Relaxed structures from a DFT study of a free-standing (111) film of 5 cation layers cut from monoclinic (P21/c) ZrO2; with 1 NH3 taken up on each face per 49 Å² cell

They can include metastable forms, forms that only their symmetry keeps from distorting, and reference structures, such as a clean host or a free molecule. Many lattices were held, and may come from another functional. Learned potentials proposed many of the starting structures, and made any amorphous part.

A film (6 H, 2 N, 40 O and 20 Zr atoms), relaxed in r2SCAN+rVV10:
68
Lattice="7.3283 0 0 -3.1496 6.743 0 0 0 30.7" pbc="T T F"
H 3.372 5.013 7.022
H 4.443 3.765 7.175
N 4.076 4.598 7.622
H 4.855 5.272 7.762
O -1.157 6.127 8.556
O 1.694 5.501 8.817
O -0.327 1.216 8.867
O 3.493 2.029 9.073
Zr 1.652 1.089 9.533
Zr 5.222 0.694 9.576
Zr 3.212 4.171 9.756
Zr -0.118 4.882 9.803
O 1.303 3.261 10.129
O 5.294 4.128 10.229
O 0.127 6.684 10.71
O 3.121 5.973 10.824
O 5.521 1.633 11.361
O 1.116 1.005 11.568
O 3.3 3.394 11.769
O -0.126 4.424 11.978
Zr 5.306 3.431 12.289
Zr 1.403 2.975 12.416
Zr 6.569 0.231 12.59
Zr -0.473 6.537 12.724
O -2.368 5.539 13.03
O 1.522 6.569 13.234
O -0.459 2.223 13.423
O 2.403 1.546 13.699
O 1.855 3.999 14.154
O 4.71 3.283 14.389
O -0.409 5.65 14.678
O 3.491 6.701 14.834
Zr 1.587 5.726 15.222
Zr -2.327 5.233 15.263
Zr 2.845 2.568 15.437
Zr 6.259 2.075 15.48
O 4.356 1.1 15.868
O 0.928 2.151 16.023
O 3.136 4.519 16.312
O -1.337 3.802 16.547
O -1.884 6.255 17.002
O 0.978 5.578 17.278
O 6.326 1.232 17.467
O 2.886 2.262 17.67
Zr 0.992 1.264 17.977
Zr 4.428 0.828 18.112
Zr -0.884 4.826 18.285
Zr 2.542 4.371 18.412
O 0.645 3.377 18.723
O 4.547 4.406 18.932
O 2.553 0.054 19.133
O 2.325 6.168 19.34
O 4.726 1.828 19.878
O 0.392 1.116 19.991
O 2.553 3.673 20.472
O -0.784 4.54 20.572
Zr 0.636 2.918 20.898
Zr 4.635 3.629 20.945
Zr 5.775 0.363 21.126
Zr -1.134 6.711 21.168
O 4.353 5.772 21.627
O 0.846 6.585 21.835
O 6.153 2.3 21.884
O 1.675 1.673 22.145
H 2.993 2.525 22.939
N 3.772 3.2 23.079
H 3.404 4.032 23.527
H 4.476 2.785 23.678
